Relaxed crystal structures

BaCO3 (P-62m), relaxed in r2SCAN:
{"group": "P-62m", "cell": {"a": 7.582, "c": 4.989}, "sites": [["Ba", "3f", 0.3226, 0, 0], ["C", "3g", 0.618, 0, 0.5], ["O", "3g", 0.4484, 0, 0.5], ["O", "6i", 0.6997, 0, 0.2736]]}

BaCO3 (Cmcm), relaxed in r2SCAN:
{"group": "Cmcm", "cell": {"a": 5.132, "b": 10.496, "c": 5.275}, "sites": [["Ba", "4c", 0, 0.137, 0.25], ["C", "4c", 0, 0.4387, 0.25], ["O", "4c", 0, 0.5602, 0.25], ["O", "8g", 0.2197, 0.3774, 0.25]]}

BaCO3 (P-62m), relaxed in r2SCAN:
{"group": "P-62m", "cell": {"a": 7.103, "c": 5.047}, "sites": [["Ba", "3f", 0.6552, 0, 0], ["C", "3g", 0.2214, 0, 0.5], ["O", "3g", 0.8031, 0, 0.5], ["O", "6i", 0.3179, 0, 0.2741]]}

BaCO3 (C2/m), relaxed in r2SCAN:
{"group": "C2/m", "cell": {"a": 6.789, "b": 5.482, "c": 9.198, "beta": 107.29}, "sites": [["Ba", "4i", 0.7721, 0, 0.1801], ["C", "4i", 0.5209, 0, 0.4213], ["O", "8j", 0.5375, 0.2023, 0.362], ["O", "4g", 0, 0.1372, 0]]}

BaCO3 (P-6c2), relaxed in r2SCAN:
{"group": "P-6c2", "cell": {"a": 5.299, "c": 7.567}, "sites": [["Ba", "2a", 0, 0, 0], ["C", "2d", "1/3", "2/3", 0.25], ["O", "6k", 0.2905, 0.4049, 0.25]]}
